Relaxed surfaces of La6Se6S20Hf10Tl (C2/m)

Miller indices refer to the conventional cell with roughly a = 6.2 Å, b = 17.9 Å, c = 19.4 Å, beta = 89.7°. A slab's termination, or an adsorbate's site, needn't be the most stable one. Unless it was free, the lattice is the bulk crystal's, which may come from another functional.

A (001) slab (20 Hf, 12 La, 40 S, 12 Se and 2 Tl atoms), relaxed in r2SCAN:
86
Lattice="9.4927 0 0 -4.0138 11.6746 0 0 0 35.068" pbc="T T F"
Tl -3.99 11.609 8.121
S 5.464 0.677 10.272
S 8.849 1.867 10.304
S 2.754 3.004 10.281
S 6.135 4.218 10.283
S 0.049 5.389 10.279
S 3.45 6.521 10.276
S 6.835 7.728 10.306
S 0.757 8.862 10.268
S 4.133 10.068 10.266
S -1.965 11.235 10.267
Hf 4.799 2.629 11.71
Hf 8.163 3.862 11.717
Hf 2.08 4.967 11.705
Hf -0.62 7.35 11.748
Hf 2.78 8.473 11.722
Hf -3.328 9.689 11.748
Hf 0.086 10.8 11.726
Hf 7.457 0.331 11.797
Hf 1.389 1.504 11.802
Hf 5.473 6.178 11.752
S 3.462 1.093 13.271
S 6.831 2.306 13.327
S 0.681 3.457 13.325
S 4.089 4.58 13.256
S -1.979 5.768 13.256
S 1.44 6.93 13.258
S 4.815 8.128 13.324
S -1.311 9.284 13.325
S 2.079 10.407 13.273
S 5.502 11.593 13.277
La -0.546 1.587 15.578
La -2.552 7.422 15.575
La 5.19 3.354 15.698
La 1.327 5.29 15.703
La 3.191 9.193 15.709
La -0.68 11.124 15.707
Se 6.158 0.465 16.328
Se 2.343 2.417 16.328
Se 4.151 6.3 16.325
Se 0.338 8.251 16.325
Se 7.974 4.412 16.396
Se -3.521 10.247 16.403
Se -0.489 1.425 18.672
Se 5.142 3.42 18.74
Se 1.327 5.372 18.74
Se 6.993 7.265 18.665
Se 3.134 9.26 18.743
Se -0.679 11.211 18.742
La 6.158 0.547 19.365
La 2.296 2.483 19.37
La 4.152 6.388 19.361
La 0.281 8.319 19.359
La -1.461 4.25 19.49
La -3.469 10.09 19.493
S 6.804 2.38 21.743
S 0.655 3.532 21.741
S 4.783 8.227 21.743
S -1.343 9.383 21.744
S 9.465 0.07 21.812
S 3.397 1.258 21.812
S 4.023 4.744 21.797
S -2.03 5.919 21.791
S 1.393 7.105 21.795
S 2.032 10.581 21.81
Hf 6.097 4.333 23.266
Hf 0.028 5.506 23.271
Hf 3.386 6.712 23.342
Hf 6.8 7.823 23.32
Hf 0.692 9.039 23.346
Hf 4.092 10.162 23.32
Hf -2.001 11.334 23.316
Hf 5.406 0.87 23.363
Hf -0.677 1.975 23.351
Hf 2.687 3.208 23.358
S 7.436 0.448 24.789
S 1.351 1.619 24.785
S 4.732 2.833 24.787
S -1.363 3.971 24.764
S 2.022 5.16 24.796
S 5.437 6.277 24.801
S -0.661 7.444 24.802
S 2.715 8.65 24.799
S -3.363 9.784 24.762
S 0.022 10.991 24.792
Tl 7.462 5.903 26.947

A (001) slab (10 Hf, 6 La, 20 S, 6 Se and 1 Tl atoms), relaxed in r2SCAN with the first 17 atoms held:
43
Lattice="6.1726 0 0 3.0863 8.9769 0 0 0 32.6141" pbc="T T F"
S 0.085 0 13.271
S 3.135 1.776 13.326
S 6.269 3.624 13.259
S 3.183 5.352 13.259
S 6.221 7.201 13.326
La 4.494 0 15.578
La 1.601 2.973 15.708
La 4.688 6.003 15.708
Se 4.65 3.004 16.324
Se 7.737 5.973 16.324
Se 1.508 0 16.401
Se 4.665 0 18.667
Se 1.522 3.004 18.744
Se 4.609 5.973 18.744
La 4.571 2.973 19.36
La 7.658 6.003 19.36
La 1.679 0 19.49
Tl 0.067 0 8.173
S 4.186 0 10.292
S 1.09 1.794 10.26
S 4.224 3.586 10.266
S 7.311 5.39 10.266
S 4.176 7.183 10.26
Hf 2.166 3.595 11.717
Hf 5.253 5.382 11.717
Hf 2.097 0 11.754
Hf 5.197 1.809 11.789
Hf 8.284 7.168 11.789
S 3.039 1.77 21.744
S 6.126 7.207 21.744
S 6.093 0 21.805
S 6.089 3.621 21.801
S 3.003 5.356 21.801
Hf 0.973 1.798 23.309
Hf 4.06 7.179 23.309
Hf 4.077 0 23.36
Hf 4.026 3.583 23.354
Hf 7.112 5.394 23.354
S 1.986 0 24.753
S 5.084 1.803 24.781
S 1.956 3.594 24.786
S 5.043 5.383 24.786
S 8.17 7.174 24.781

A (201) slab (40 Hf, 24 La, 80 S, 24 Se and 4 Tl atoms), relaxed in r2SCAN:
172
Lattice="17.9538 0 0 8.9769 19.6519 0 0 0 29.6037" pbc="T T F"
S 3.6 5.809 7.438
S 14.354 5.809 7.438
S 7.163 5.885 7.475
S 10.791 5.885 7.475
S 17.954 6.332 7.758
Hf 5.4 4.848 8.773
Hf 12.554 4.848 8.773
Hf 8.977 4.935 8.765
Hf 16.174 4.975 8.806
Hf 19.733 4.975 8.806
S 17.954 3.292 9.373
S 3.562 3.156 9.484
S 7.24 3.151 9.488
S 10.714 3.151 9.488
S 14.392 3.156 9.484
Tl 17.954 8.326 10.028
Se 12.025 17.249 10.073
Se 23.883 17.249 10.073
Se 17.954 17.402 10.112
La 15.02 16.721 10.239
La 20.887 16.721 10.239
La 8.977 16.489 10.327
Se 8.977 19.48 10.408
Se 14.956 19.63 10.549
Se 20.952 19.63 10.549
La 8.977 0.804 10.557
La 2.998 0.544 10.697
La 14.956 0.544 10.697
S 14.336 13.877 10.657
S 21.572 13.877 10.657
S 5.37 5.998 10.902
S 8.977 6.041 10.925
S 12.584 5.998 10.902
S 17.954 14.029 10.874
S 16.138 6.077 10.962
S 19.769 6.077 10.962
S 7.207 14.118 10.973
S 10.747 14.118 10.973
Hf 7.165 4.411 11.837
Hf 10.789 4.411 11.837
Hf 17.954 4.389 11.824
Hf 3.555 4.4 11.873
Hf 14.398 4.4 11.873
Hf 12.581 12.578 11.949
Hf 23.327 12.578 11.949
Hf 16.152 12.647 11.962
Hf 19.756 12.647 11.962
Hf 8.977 12.627 12.051
S 7.182 10.922 12.417
S 10.772 10.922 12.417
S 14.383 10.912 12.4
S 17.954 10.938 12.389
S 21.525 10.912 12.4
S 1.771 2.684 12.485
S 16.182 2.684 12.485
S 5.361 2.78 12.569
S 8.977 2.802 12.587
S 12.592 2.78 12.569
La 11.916 16.214 12.967
La 23.992 16.214 12.967
La 17.954 16.053 13.094
Se 14.941 16.77 13.134
Se 20.967 16.77 13.134
Se 8.977 16.885 13.22
Tl 8.977 8.269 13.301
La 17.954 0.288 13.389
Se 17.954 19.143 13.431
Se 11.978 19.181 13.501
Se 23.93 19.181 13.501
La 6.005 0.138 13.593
La 11.948 0.138 13.593
S 17.954 5.627 14.006
S 3.585 5.671 14.038
S 7.172 5.693 14.024
S 10.782 5.693 14.024
S 14.368 5.671 14.038
S 12.633 13.642 14.11
S 23.274 13.642 14.11
S 16.191 13.665 14.148
S 19.717 13.665 14.148
S 8.977 13.657 14.169
Hf 16.145 3.992 14.701
Hf 19.763 3.992 14.701
Hf 8.977 4.084 14.748
Hf 5.361 4.085 14.768
Hf 12.593 4.085 14.768
Hf 14.338 11.85 14.835
Hf 21.57 11.85 14.835
Hf 7.168 11.943 14.903
Hf 10.786 11.943 14.903
Hf 17.954 11.852 14.855
S 17.954 2.278 15.434
S 3.657 2.293 15.494
S 7.214 2.27 15.456
S 10.74 2.27 15.456
S 14.297 2.293 15.494
S 16.149 10.243 15.58
S 19.759 10.243 15.58
S 5.392 10.264 15.565
S 8.977 10.308 15.598
S 12.562 10.264 15.565
La 14.982 15.797 16.011
La 20.925 15.797 16.011
Se 11.978 16.406 16.102
Se 23.93 16.406 16.102
La 8.977 15.647 16.215
Se 17.954 16.444 16.173
Tl 17.954 7.666 16.303
Se 8.977 18.702 16.384
Se 14.941 18.817 16.47
Se 20.967 18.817 16.47
La 17.954 19.534 16.51
La 11.916 19.373 16.637
La 23.992 19.373 16.637
S 17.954 13.133 17.017
S 14.338 13.156 17.035
S 21.569 13.156 17.035
S 7.206 13.251 17.119
S 10.748 13.251 17.119
S 5.406 5.023 17.204
S 8.977 4.997 17.214
S 12.548 5.023 17.204
S 16.159 5.013 17.187
S 19.749 5.013 17.187
Hf 7.175 3.288 17.642
Hf 10.779 3.288 17.642
Hf 17.954 3.309 17.552
Hf 3.604 3.357 17.655
Hf 14.35 3.357 17.655
Hf 5.422 11.536 17.73
Hf 12.532 11.536 17.73
Hf 8.977 11.546 17.779
Hf 16.142 11.525 17.767
Hf 19.766 11.525 17.767
S 1.77 1.818 18.63
S 16.184 1.818 18.63
S 7.161 9.858 18.642
S 10.792 9.858 18.642
S 8.977 1.906 18.73
S 14.347 9.937 18.702
S 17.954 9.894 18.679
S 21.561 9.937 18.702
S 5.359 2.059 18.947
S 12.595 2.059 18.947
La 11.975 15.391 18.907
La 23.933 15.391 18.907
La 17.954 15.132 19.047
Se 14.956 15.957 19.055
Se 20.952 15.957 19.055
Se 8.977 16.107 19.196
La 8.977 19.098 19.277
La 15.02 18.866 19.365
La 20.887 18.866 19.365
Se 17.954 18.185 19.491
Se 12.025 18.338 19.531
Se 23.883 18.338 19.531
Tl 8.977 7.609 19.576
S 12.539 12.779 20.12
S 16.217 12.784 20.115
S 19.691 12.784 20.115
S 23.369 12.779 20.12
S 8.977 12.643 20.231
Hf 7.197 10.96 20.798
Hf 10.756 10.96 20.798
Hf 17.954 11 20.839
Hf 14.377 11.088 20.831
Hf 21.53 11.088 20.831
S 8.977 9.603 21.846
S 16.139 10.051 22.129
S 19.768 10.051 22.129
S 5.377 10.126 22.165
S 12.577 10.126 22.165

A (010) slab (20 Hf, 12 La, 40 S, 12 Se and 2 Tl atoms), relaxed in r2SCAN:
86
Lattice="6.1726 0 0 0.1281 19.428 0 0 0 31.8659" pbc="T T F"
S 4.182 6.757 7.508
S 2.118 12.671 7.508
S 0.39 4.275 7.642
S 5.911 15.153 7.642
Hf 2.22 5.709 8.293
Hf 4.081 13.719 8.293
Se 4.634 1.183 8.493
Se 1.667 18.245 8.493
La 1.527 1.762 8.67
La 4.774 17.666 8.67
Hf 5.253 5.696 9.482
Hf 1.048 13.732 9.482
S 1.04 7.302 9.66
S 5.261 12.126 9.66
S 3.233 4.062 9.769
S 3.068 15.366 9.769
S 4.273 7.173 11.349
S 2.028 12.255 11.349
S 0.11 4.272 11.398
S 6.191 15.156 11.398
Se 1.514 1.138 11.534
La 4.531 1.941 11.482
Hf 2.172 5.779 11.458
Hf 4.128 13.649 11.458
La 1.77 17.487 11.482
Se 4.787 18.29 11.534
Tl 0.064 9.714 11.634
S 3.185 4.198 13.234
Hf 5.242 5.764 13.218
S 1.121 7.278 13.228
S 5.18 12.15 13.228
Hf 1.059 13.664 13.218
S 3.116 15.23 13.234
Se 4.672 1.195 14.461
La 1.634 1.852 14.464
La 4.667 17.576 14.464
Se 1.629 18.233 14.461
Hf 2.194 5.827 14.977
S 4.265 7.245 15.024
S 2.036 12.183 15.024
Hf 4.106 13.601 14.977
S 0.129 4.291 15.057
S 6.172 15.137 15.057
S 3.215 4.291 16.809
S 1.179 7.245 16.842
S 5.122 12.183 16.842
S 3.086 15.137 16.809
Hf 5.281 5.827 16.889
Hf 1.02 13.601 16.889
Se 1.585 1.195 17.405
La 4.72 1.852 17.402
La 1.581 17.576 17.402
Se 4.715 18.233 17.405
S 0.099 4.198 18.632
Hf 2.156 5.764 18.648
S 4.207 7.278 18.638
S 2.094 12.15 18.638
Hf 4.145 13.664 18.648
S 6.202 15.23 18.632
Tl 3.15 9.714 20.232
Se 4.6 1.138 20.332
Se 1.7 18.29 20.332
La 1.444 1.941 20.384
Hf 5.259 5.779 20.408
Hf 1.042 13.649 20.408
La 4.856 17.487 20.384
S 3.196 4.272 20.468
S 1.187 7.173 20.517
S 5.114 12.255 20.517
S 3.105 15.156 20.468
S 0.147 4.062 22.097
S 6.154 15.366 22.097
S 4.126 7.302 22.206
S 2.175 12.126 22.206
Hf 2.166 5.696 22.384
Hf 4.134 13.732 22.384
La 4.613 1.762 23.196
La 1.688 17.666 23.196
Se 1.548 1.183 23.373
Se 4.753 18.245 23.373
Hf 5.306 5.709 23.573
Hf 0.995 13.719 23.573
S 3.476 4.275 24.224
S 2.824 15.153 24.224
S 1.096 6.757 24.358
S 5.205 12.671 24.358

A (101) slab (40 Hf, 24 La, 80 S, 24 Se and 4 Tl atoms), relaxed in r2SCAN with the first 70 atoms held:
172
Lattice="17.9538 0 0 0 20.3465 0 0 0 27.1762" pbc="T T F"
Hf 1.796 3.951 11.546
Hf 8.977 3.997 11.539
Hf 16.157 3.951 11.546
Hf 5.393 4.001 11.62
Hf 12.561 4.001 11.62
La 6.003 16.328 11.643
La 11.95 16.328 11.643
La 0 16.146 11.789
Se 3.004 16.905 11.861
Se 14.95 16.905 11.861
Se 8.977 16.962 11.938
S 0 2.211 12.114
S 3.624 2.22 12.129
S 7.201 2.17 12.063
S 10.753 2.17 12.063
S 14.329 2.22 12.129
S 5.352 13.542 12.352
S 12.601 13.542 12.352
S 1.776 13.593 12.418
S 8.977 13.551 12.367
S 16.178 13.593 12.418
Se 0 19.147 12.543
Se 5.973 19.204 12.62
Se 11.981 19.204 12.62
La 8.977 19.963 12.692
La 2.973 19.781 12.838
La 14.98 19.781 12.838
Hf 0 11.765 12.942
Hf 3.584 11.761 12.861
Hf 7.181 11.811 12.935
Hf 10.773 11.811 12.935
Hf 14.37 11.761 12.861
S 5.386 10.086 13.415
S 12.568 10.086 13.415
S 1.797 10.071 13.462
S 8.977 10.102 13.46
S 16.157 10.071 13.462
Tl 0 7.423 13.714
S 8.977 4.743 13.968
S 1.797 4.774 13.966
S 5.386 4.759 14.013
S 12.568 4.759 14.013
S 16.157 4.774 13.966
Hf 7.181 3.034 14.493
Hf 10.773 3.034 14.493
Hf 0 3.08 14.486
Hf 3.584 3.084 14.567
Hf 14.37 3.084 14.567
La 2.973 15.411 14.59
La 14.98 15.411 14.59
La 8.977 15.229 14.736
Se 5.973 15.988 14.808
Se 11.981 15.988 14.808
Se 0 16.045 14.885
S 1.776 1.253 15.01
S 16.178 1.253 15.01
S 5.352 1.303 15.076
S 8.977 1.295 15.061
S 12.601 1.303 15.076
S 0 12.634 15.314
S 3.624 12.625 15.299
S 14.329 12.625 15.299
S 7.201 12.676 15.365
S 10.753 12.676 15.365
Se 8.977 18.23 15.49
Se 3.004 18.287 15.567
Se 14.95 18.287 15.567
La 0 19.046 15.639
La 6.003 18.864 15.785
La 11.95 18.864 15.785
S 5.347 6.007 7.46
S 12.606 6.007 7.46
S 1.765 6.061 7.534
S 16.189 6.061 7.534
S 8.977 6.537 7.913
Tl 0 8.327 8.437
Hf 0 4.764 8.679
Hf 3.591 4.832 8.672
Hf 14.363 4.832 8.672
Hf 7.201 5.037 8.705
Hf 10.753 5.037 8.705
S 8.977 3.276 9.008
S 3.605 14.324 9.022
S 14.348 14.324 9.022
La 2.937 17.223 9.005
La 15.017 17.223 9.005
Se 5.935 17.796 8.95
Se 12.018 17.796 8.95
Se 0 17.894 8.987
S 1.788 3.004 9.076
S 16.165 3.004 9.076
S 5.435 3.091 9.124
S 12.519 3.091 9.124
La 8.977 16.994 9.064
S 0 14.432 9.268
S 7.202 14.509 9.34
S 10.752 14.509 9.34
Se 8.977 19.963 9.653
Se 2.994 20.053 9.769
Se 14.96 20.053 9.769
La 0 0.487 9.867
La 5.969 0.292 10.017
La 11.985 0.292 10.017
Hf 5.368 12.829 10.063
Hf 8.977 12.846 10.134
Hf 12.586 12.829 10.063
Hf 1.794 12.887 10.121
Hf 16.16 12.887 10.121
S 3.57 11.112 10.329
S 7.174 11.111 10.324
S 10.78 11.111 10.324
S 14.383 11.112 10.329
S 0 11.136 10.373
Tl 8.977 8.394 10.599
S 0 5.71 10.913
S 3.593 5.699 10.929
S 14.361 5.699 10.929
S 7.16 5.767 11.02
S 10.794 5.767 11.02
Hf 1.807 10.939 15.811
Hf 5.411 10.917 15.753
Hf 8.977 10.917 15.805
Hf 12.542 10.917 15.753
Hf 16.147 10.939 15.811
S 7.156 9.133 16.38
S 10.797 9.133 16.38
S 0 9.183 16.454
S 3.596 9.216 16.486
S 14.358 9.216 16.486
Tl 8.977 6.513 16.823
S 0 3.689 17.045
S 3.577 3.716 17.09
S 7.175 3.73 17.097
S 10.779 3.73 17.097
S 14.376 3.716 17.09
Hf 1.789 1.955 17.315
Hf 8.977 1.995 17.299
Hf 16.165 1.955 17.315
Hf 5.375 2.005 17.371
Hf 12.579 2.005 17.371
La 5.976 14.572 17.426
La 11.977 14.572 17.426
La 0 14.344 17.575
Se 2.996 15.137 17.653
Se 14.958 15.137 17.653
Se 8.977 15.245 17.775
S 7.204 0.332 18.088
S 10.75 0.332 18.088
S 0 0.397 18.152
S 1.738 11.832 18.313
S 5.431 11.805 18.289
S 12.522 11.805 18.289
S 16.215 11.832 18.313
S 3.605 0.515 18.406
S 14.348 0.515 18.406
S 8.977 11.628 18.383
Se 0 17.289 18.445
La 2.932 17.965 18.426
La 15.022 17.965 18.426
La 8.977 18.203 18.368
Se 5.932 17.409 18.485
Se 12.022 17.409 18.485
Hf 7.208 9.865 18.69
Hf 10.746 9.865 18.69
Hf 0 9.955 18.761
Hf 3.581 10.043 18.765
Hf 14.373 10.043 18.765
S 8.977 8.361 19.483
S 1.815 8.834 19.9
S 16.139 8.834 19.9
S 5.374 8.89 19.942
S 12.58 8.89 19.942

A (20-1) slab (40 Hf, 24 La, 80 S, 24 Se and 4 Tl atoms), relaxed in r2SCAN:
172
Lattice="17.9538 0 0 -8.9769 19.6921 0 0 0 28.0368" pbc="T T F"
S 7.175 7.155 7.563
S 10.779 7.155 7.563
S 3.597 7.314 7.601
S 14.356 7.314 7.601
S 0 7.758 7.759
S -3.613 15.638 8.344
S 3.613 15.638 8.344
S 0 16.138 8.57
S -7.094 16.189 8.618
S 7.094 16.189 8.618
Hf 8.977 6.64 9.085
Hf 5.382 6.733 9.146
Hf 12.572 6.733 9.146
Hf -1.811 6.827 9.152
Hf 1.811 6.827 9.152
Se 8.977 1.931 9.268
Se 2.971 2.003 9.29
Se 14.983 2.003 9.29
La 0 2.428 9.422
Tl 0 10.402 9.363
La 5.976 2.503 9.496
La 11.978 2.503 9.496
Se -3.028 19.284 9.736
Se 3.028 19.284 9.736
La -6.036 18.698 9.846
La 6.036 18.698 9.846
Se 8.977 19.294 9.823
Hf -5.328 14.908 9.937
Hf 5.328 14.908 9.937
Hf -1.84 15.019 9.91
Hf 1.84 15.019 9.91
Hf 8.977 15.127 9.908
La 0 18.636 10.039
S 0 5.306 10.141
S 7.192 5.16 10.291
S 10.762 5.16 10.291
S 3.601 5.292 10.303
S 14.353 5.292 10.303
S 8.977 8.321 10.813
S 0 13.532 10.836
S 7.23 13.531 10.841
S 10.724 13.531 10.841
S 5.403 8.422 10.865
S 12.551 8.422 10.865
S -1.808 8.489 10.894
S 1.808 8.489 10.894
S -3.541 13.465 10.974
S 3.541 13.465 10.974
S -5.309 16.554 11.718
S -1.767 16.594 11.746
S 1.767 16.594 11.746
S 5.309 16.554 11.718
S 8.977 16.558 11.79
La 8.977 3.226 12.083
Hf 0 7.129 12.217
Hf 3.594 7.147 12.219
Hf 7.142 7.069 12.189
Hf 10.812 7.069 12.189
Hf 14.36 7.147 12.219
Se 0 2.447 12.313
La 3.003 3.159 12.267
La 14.95 3.159 12.267
Se 5.981 2.464 12.381
Se 11.973 2.464 12.381
Tl 8.977 11.215 12.359
Se 2.979 0.12 12.686
Se 14.975 0.12 12.686
Se 8.977 0.158 12.771
La -3.01 19.143 12.779
La 3.01 19.143 12.779
Hf -3.617 15.066 13.005
Hf 0 15.074 13.01
Hf 3.617 15.066 13.005
Hf 7.157 15.137 13.003
Hf 10.797 15.137 13.003
La 8.977 19.138 12.977
S -1.776 5.689 13.327
S 1.776 5.689 13.327
S 5.343 5.726 13.36
S 12.611 5.726 13.36
S 8.977 5.771 13.387
S -3.583 8.992 13.941
S 0 8.959 13.949
S 3.583 8.992 13.941
S 7.19 8.965 13.895
S 10.764 8.965 13.895
S -5.394 13.723 14.096
S 5.394 13.723 14.096
S -1.787 13.75 14.141
S 1.787 13.75 14.141
S 8.977 13.756 14.088
S 0 16.944 14.65
S -7.201 17.026 14.71
S -3.634 16.989 14.677
S 3.634 16.989 14.677
S 7.201 17.026 14.71
Hf -1.82 7.578 15.034
Hf 1.82 7.578 15.034
Hf 5.36 7.649 15.032
Hf 8.977 7.641 15.027
Hf 12.594 7.649 15.032
La 0 3.577 15.06
Se 8.977 2.865 15.266
La 5.967 3.572 15.258
La 11.987 3.572 15.258
Se 2.979 2.903 15.351
Se 14.975 2.903 15.351
Se 0 0.576 15.724
Se 5.981 0.559 15.656
Se 11.973 0.559 15.656
Tl 0 11.5 15.678
Hf -5.383 15.568 15.818
Hf -1.835 15.646 15.848
Hf 1.835 15.646 15.848
Hf 5.383 15.568 15.818
Hf 8.977 15.586 15.82
La -5.974 19.556 15.77
La 5.974 19.556 15.77
La 0 19.489 15.954
S 0 6.157 16.247
S 7.21 6.121 16.291
S 10.744 6.121 16.291
S 3.668 6.161 16.319
S 14.286 6.161 16.319
S 5.436 9.25 17.063
S 12.518 9.25 17.063
S 7.169 14.226 17.142
S 10.784 14.226 17.142
S -1.747 9.184 17.196
S 1.747 9.184 17.196
S 8.977 9.183 17.201
S -3.574 14.293 17.172
S 3.574 14.293 17.172
S 0 14.394 17.224
S -5.376 17.423 17.734
S 5.376 17.423 17.734
S -1.785 17.555 17.745
S 1.785 17.555 17.745
S 8.977 17.409 17.895
La 8.977 4.079 17.998
Hf 0 7.588 18.129
Hf 7.136 7.696 18.127
Hf 10.817 7.696 18.127
Hf 3.649 7.807 18.1
Hf 14.305 7.807 18.1
Se 0 3.421 18.214
La 2.941 4.017 18.191
La 15.013 4.017 18.191
Se 5.949 3.431 18.301
Se 12.005 3.431 18.301
La 5.976 0.52 18.54
La 11.978 0.52 18.54
La 0 0.595 18.615
Se 2.971 1.02 18.747
Se 14.983 1.02 18.747
Tl 8.977 12.313 18.673
Se 8.977 1.092 18.769
Hf -7.166 15.888 18.885
Hf 7.166 15.888 18.885
Hf -3.595 15.981 18.89
Hf 3.595 15.981 18.89
Hf 0 16.075 18.952
S -1.883 6.526 19.418
S 1.883 6.526 19.418
S 8.977 6.577 19.467
S 5.364 7.077 19.693
S 12.589 7.077 19.693
S 8.977 14.957 20.278
S -5.38 15.401 20.436
S 5.38 15.401 20.436
S -1.802 15.56 20.474
S 1.802 15.56 20.474
